Relaxed point defects in InHf3N2 (P63/mmc)

Each is one defect in a periodic cell, named by the atoms that it adds and removes. Nearby atoms may have rearranged, and its site needn't be the most stable one. Unless it was free, the lattice is the bulk crystal's, which may come from another functional.

One interstitial H atom (HHf24In8N16), relaxed in r2SCAN with the lattice free:
49
Lattice="3.1966 5.5366 0 3.1966 -5.5366 0 0 0 -20.3618" pbc="T T T"
N 3.194 -1.842 -19.088
N 1.601 0.929 -19.079
N 4.797 0.935 -19.088
N 3.204 3.694 -19.088
Hf 4.797 -0.917 -17.782
Hf 3.198 -3.685 -17.739
Hf 1.601 -0.917 -17.739
Hf 3.199 1.852 -17.739
In 1.601 -2.762 -15.255
In 4.797 -2.701 -15.316
In 3.252 -0.025 -15.316
In 6.342 -0.025 -15.316
H 1.601 0.929 -13.722
Hf 3.23 -3.703 -12.798
Hf 1.601 -0.88 -12.798
Hf 4.797 -0.917 -12.788
Hf 3.167 1.833 -12.798
N 3.186 -1.847 -11.447
N 1.601 0.929 -11.361
N 4.797 0.944 -11.447
N 3.212 3.69 -11.447
Hf 3.197 -5.531 -10.146
Hf 1.601 -2.762 -10.142
Hf 4.797 -2.76 -10.146
Hf 3.2 0.005 -10.146
N 3.202 -3.687 -8.873
N 1.601 -0.913 -8.873
N 4.797 -0.917 -8.876
N 3.196 1.85 -8.873
Hf 1.601 0.929 -7.55
Hf 3.194 -1.842 -7.539
Hf 4.797 0.935 -7.539
Hf 3.204 3.694 -7.539
In 3.199 -5.531 -5.078
In 1.601 -2.762 -5.072
In 4.797 -2.762 -5.078
In 3.199 0.006 -5.078
Hf 3.202 -1.838 -2.615
Hf 1.601 0.929 -2.611
Hf 4.797 0.925 -2.615
Hf 3.195 3.699 -2.615
N 3.196 -3.683 -1.283
N 1.601 -0.92 -1.283
N 4.797 -0.917 -1.282
N 3.202 1.853 -1.283
Hf 1.601 -2.762 -0.004
Hf 0.005 0.007 -0.006
Hf 3.196 0.007 -0.006
Hf 1.601 2.772 -0.006

One In vacancy (Hf54In17N36), relaxed in r2SCAN:
107
Lattice="-9.6019 0 0 4.801 -8.3155 0 0 0 20.2573" pbc="T T T"
Hf -3.199 -5.543 0.009
Hf 0 -5.544 0.011
Hf 3.199 -5.543 0.009
Hf -4.801 -2.772 -0.001
Hf -1.6 -2.773 0.009
Hf 1.6 -2.773 0.009
Hf -6.4 0.001 0.009
Hf -3.202 0.001 0.009
Hf 0 0 0.01
N -3.19 -7.386 1.274
N 0 -7.387 1.29
N 3.19 -7.386 1.274
N -4.801 -4.634 1.307
N -1.596 -4.622 1.29
N 1.596 -4.622 1.29
N 0 -1.86 1.274
N -6.413 -1.841 1.307
N -3.189 -1.841 1.307
Hf -4.801 -6.495 2.609
Hf -1.611 -6.474 2.613
Hf 1.611 -6.474 2.613
Hf -6.406 -3.699 2.611
Hf -3.196 -3.699 2.611
Hf 0 -3.683 2.613
Hf -8.025 -0.91 2.609
Hf -4.801 -0.918 2.611
Hf -1.577 -0.91 2.609
In -6.354 -5.621 5.064
In -3.247 -5.621 5.064
In 0 -5.544 5.064
In -4.801 -2.772 5.064
In -8.045 -2.693 5.064
In -1.557 -2.693 5.064
In -6.492 -0.002 5.064
In -3.11 -0.002 5.064
Hf -4.801 -6.495 7.52
Hf -1.611 -6.474 7.515
Hf 1.611 -6.474 7.515
Hf -6.406 -3.699 7.518
Hf -3.196 -3.699 7.518
Hf 0 -3.683 7.515
Hf -8.025 -0.91 7.52
Hf -4.801 -0.918 7.518
Hf -1.577 -0.91 7.52
N 0 -7.387 8.839
N -4.801 -4.634 8.822
N -1.596 -4.622 8.839
N 1.596 -4.622 8.839
N -6.413 -1.841 8.822
N -3.189 -1.841 8.822
N -3.19 -7.386 8.855
N 3.19 -7.386 8.855
N 0 -1.86 8.855
Hf -3.199 -5.543 10.119
Hf 0 -5.544 10.118
Hf 3.199 -5.543 10.119
Hf -4.801 -2.772 10.129
Hf -1.6 -2.773 10.119
Hf 1.6 -2.773 10.119
Hf -6.4 0.001 10.119
Hf -3.202 0.001 10.119
Hf 0 0 10.119
N -4.801 -6.469 11.408
N -1.6 -6.467 11.403
N 1.6 -6.467 11.403
N -6.4 -3.695 11.408
N -3.202 -3.695 11.408
N 0 -3.696 11.403
N -8.003 -0.923 11.408
N -4.801 -0.926 11.408
N -1.599 -0.923 11.408
Hf -3.201 -7.392 12.734
Hf 0 -7.391 12.731
Hf 3.201 -7.392 12.734
Hf -4.801 -4.624 12.724
Hf -1.6 -4.62 12.731
Hf 1.6 -4.62 12.731
Hf -6.405 -1.846 12.724
Hf -3.197 -1.846 12.724
Hf 0 -1.848 12.734
In -1.602 -8.314 15.193
In 1.602 -8.314 15.193
In -3.2 -5.546 15.193
In 0 -5.544 15.193
In 3.2 -5.546 15.193
In -4.801 -2.772 15.193
In -1.598 -2.771 15.193
In 1.598 -2.771 15.193
In 0 0 15.193
Hf -3.201 -7.392 17.652
Hf 0 -7.391 17.655
Hf 3.201 -7.392 17.652
Hf -4.801 -4.624 17.662
Hf -1.6 -4.62 17.655
Hf 1.6 -4.62 17.655
Hf -6.405 -1.846 17.662
Hf -3.197 -1.846 17.662
Hf 0 -1.848 17.652
N -4.801 -6.469 18.978
N -1.6 -6.467 18.983
N 1.6 -6.467 18.983
N -6.4 -3.695 18.978
N -3.202 -3.695 18.978
N 0 -3.696 18.983
N -8.003 -0.923 18.978
N -4.801 -0.926 18.978
N -1.599 -0.923 18.978

One Hf vacancy (Hf53In18N36), relaxed in r2SCAN:
107
Lattice="-9.6019 0 0 4.801 -8.3155 0 0 0 20.2573" pbc="T T T"
Hf -4.801 -8.284 0.046
Hf -6.374 -5.559 0.046
Hf -3.228 -5.559 0.046
Hf 0 -5.543 0.02
Hf -1.6 -2.772 0.02
Hf 1.6 -2.772 0.02
N -3.134 -7.43 1.274
N 0 -7.387 1.299
N 3.134 -7.43 1.274
N -1.624 -4.633 1.298
N 1.624 -4.633 1.298
N -4.801 -4.543 1.274
N -6.405 -1.85 1.299
N -3.197 -1.85 1.299
N 0 -1.821 1.298
Hf -1.614 -6.498 2.57
Hf 1.614 -6.498 2.57
Hf -6.368 -3.692 2.57
Hf -3.234 -3.692 2.57
Hf 0 -3.696 2.582
Hf -7.982 -0.897 2.57
Hf -4.801 -0.924 2.618
Hf -1.62 -0.897 2.57
In -4.801 -8.304 5.014
In -6.392 -5.549 5.014
In -3.21 -5.549 5.014
In 0 -5.547 5.041
In -7.999 -2.77 5.041
In -1.603 -2.77 5.041
In -1.611 -8.309 5.052
In 1.611 -8.309 5.052
In -4.801 -2.784 5.052
Hf -4.801 -6.468 7.517
Hf -1.6 -6.466 7.513
Hf 1.6 -6.466 7.513
Hf -6.403 -3.696 7.513
Hf -3.199 -3.696 7.513
Hf 0 -3.696 7.482
Hf -8.003 -0.925 7.513
Hf -4.801 -0.924 7.495
Hf -1.599 -0.925 7.513
N -3.199 -7.393 8.835
N 0 -7.39 8.838
N 3.199 -7.393 8.835
N -4.801 -4.618 8.835
N -1.598 -4.618 8.838
N 1.598 -4.618 8.838
N 0 -1.851 8.838
N -6.403 -1.849 8.838
N -3.199 -1.849 8.838
Hf -3.201 -5.544 10.122
Hf 0 -5.542 10.122
Hf 3.201 -5.544 10.122
Hf -4.801 -2.77 10.117
Hf -1.599 -2.773 10.122
Hf 1.599 -2.773 10.122
Hf -6.4 -0.001 10.117
Hf -3.202 -0.001 10.117
Hf 0 0.001 10.122
N -4.801 -6.468 11.401
N -1.599 -6.468 11.402
N 1.599 -6.468 11.402
N -6.402 -3.694 11.402
N -3.2 -3.694 11.402
N 0 -3.696 11.399
N -8 -0.925 11.402
N -4.801 -0.924 11.4
N -1.602 -0.925 11.402
Hf -3.199 -7.392 12.727
Hf 0 -7.392 12.737
Hf 3.199 -7.392 12.727
Hf -4.801 -4.618 12.727
Hf -1.599 -4.619 12.732
Hf 1.599 -4.619 12.732
Hf -6.4 -1.847 12.737
Hf -3.201 -1.847 12.737
Hf 0 -1.85 12.732
In -4.801 -8.313 15.193
In -1.607 -8.312 15.202
In 1.607 -8.312 15.202
In -6.399 -5.545 15.193
In -3.203 -5.545 15.193
In 0 -5.541 15.197
In -4.801 -2.779 15.202
In -1.598 -2.773 15.197
In 1.598 -2.773 15.197
Hf -3.216 -7.383 17.672
Hf 0 -7.379 17.662
Hf 3.216 -7.383 17.672
Hf -4.801 -4.638 17.672
Hf -1.61 -4.625 17.665
Hf 1.61 -4.625 17.665
Hf -6.412 -1.854 17.662
Hf -3.19 -1.854 17.662
Hf 0 -1.837 17.665
N -4.801 -0.924 18.922
N -4.801 -6.468 18.987
N -1.601 -6.465 18.983
N 1.601 -6.465 18.983
N -6.404 -3.698 18.983
N -3.198 -3.698 18.983
N 0 -3.696 18.967
N -8.004 -0.925 18.983
N -1.598 -0.925 18.983
Hf -4.801 -2.743 20.211
Hf -6.376 -0.015 20.211
Hf -3.226 -0.015 20.211

One N vacancy (Hf54In18N35), relaxed in r2SCAN:
107
Lattice="-9.6019 0 0 4.801 -8.3155 0 0 0 20.2573" pbc="T T T"
Hf -3.201 -5.544 0.003
Hf 0 -5.544 0.004
Hf 3.201 -5.544 0.003
Hf -4.801 -2.772 0.003
Hf -1.6 -2.772 0.004
Hf 1.6 -2.772 0.004
Hf -6.401 0 0.003
Hf -3.201 0 0.003
Hf 0 0 0.003
N -3.2 -7.392 1.283
N 0 -7.391 1.284
N 3.2 -7.392 1.283
N -4.801 -4.619 1.283
N -1.6 -4.62 1.285
N 1.6 -4.62 1.285
N -6.402 -1.848 1.284
N -3.2 -1.848 1.284
N 0 -1.848 1.285
Hf -4.801 -6.468 2.612
Hf -1.603 -6.467 2.614
Hf 1.603 -6.467 2.614
Hf -6.401 -3.699 2.614
Hf -3.201 -3.699 2.614
Hf 0 -3.696 2.613
Hf -8.004 -0.922 2.614
Hf -4.801 -0.924 2.609
Hf -1.598 -0.922 2.614
In -4.801 -8.311 5.078
In -6.397 -5.546 5.078
In -3.204 -5.546 5.078
In 0 -5.539 5.071
In -4.801 -2.767 5.072
In -1.597 -2.774 5.071
In 1.597 -2.774 5.071
In -6.397 -0.002 5.072
In -3.205 -0.002 5.072
Hf -1.609 -6.464 7.532
Hf 1.609 -6.464 7.532
Hf -6.4 -3.705 7.532
Hf -3.202 -3.705 7.532
Hf 0 -3.696 7.536
Hf -8.009 -0.918 7.532
Hf -4.801 -0.924 7.546
Hf -1.593 -0.918 7.532
Hf -4.801 -6.468 7.574
N -3.183 -7.402 8.828
N 0 -7.4 8.839
N 3.183 -7.402 8.828
N -4.801 -4.6 8.828
N -1.603 -4.621 8.835
N 1.603 -4.621 8.835
N -6.394 -1.844 8.839
N -3.208 -1.844 8.839
N 0 -1.844 8.835
Hf -1.609 -8.31 10.139
Hf 1.609 -8.31 10.139
Hf 0 -5.557 10.143
Hf -3.166 -5.524 10.086
Hf 3.166 -5.524 10.086
Hf -7.99 -2.765 10.143
Hf -4.801 -2.782 10.139
Hf -1.612 -2.765 10.143
Hf 0 -0.04 10.086
N -1.578 -6.475 11.414
N 1.578 -6.475 11.414
N -6.406 -3.672 11.414
N -3.196 -3.672 11.414
N 0 -3.696 11.435
N -7.984 -0.94 11.414
N -4.801 -0.924 11.407
N -1.618 -0.94 11.414
Hf -3.179 -7.404 12.715
Hf 0 -7.405 12.741
Hf 3.179 -7.404 12.715
Hf -4.801 -4.594 12.715
Hf -1.63 -4.637 12.703
Hf 1.63 -4.637 12.703
Hf -6.389 -1.841 12.741
Hf -3.213 -1.841 12.741
Hf 0 -1.814 12.703
In -4.801 -8.311 15.191
In -1.608 -8.311 15.196
In 1.608 -8.311 15.196
In -6.398 -5.546 15.191
In -3.204 -5.546 15.191
In 0 -5.537 15.183
In -4.801 -2.781 15.196
In -1.594 -2.775 15.183
In 1.594 -2.775 15.183
Hf 0 -7.386 17.65
Hf -6.406 -1.851 17.65
Hf -3.196 -1.851 17.65
Hf -3.2 -7.392 17.653
Hf 3.2 -7.392 17.653
Hf -4.801 -4.619 17.653
Hf -1.597 -4.618 17.653
Hf 1.597 -4.618 17.653
Hf 0 -1.852 17.653
N -4.801 -6.468 18.977
N -1.601 -6.468 18.979
N 1.601 -6.468 18.979
N -6.4 -3.696 18.979
N -3.202 -3.696 18.979
N 0 -3.696 18.981
N -8.001 -0.923 18.979
N -4.801 -0.924 18.976
N -1.601 -0.923 18.979
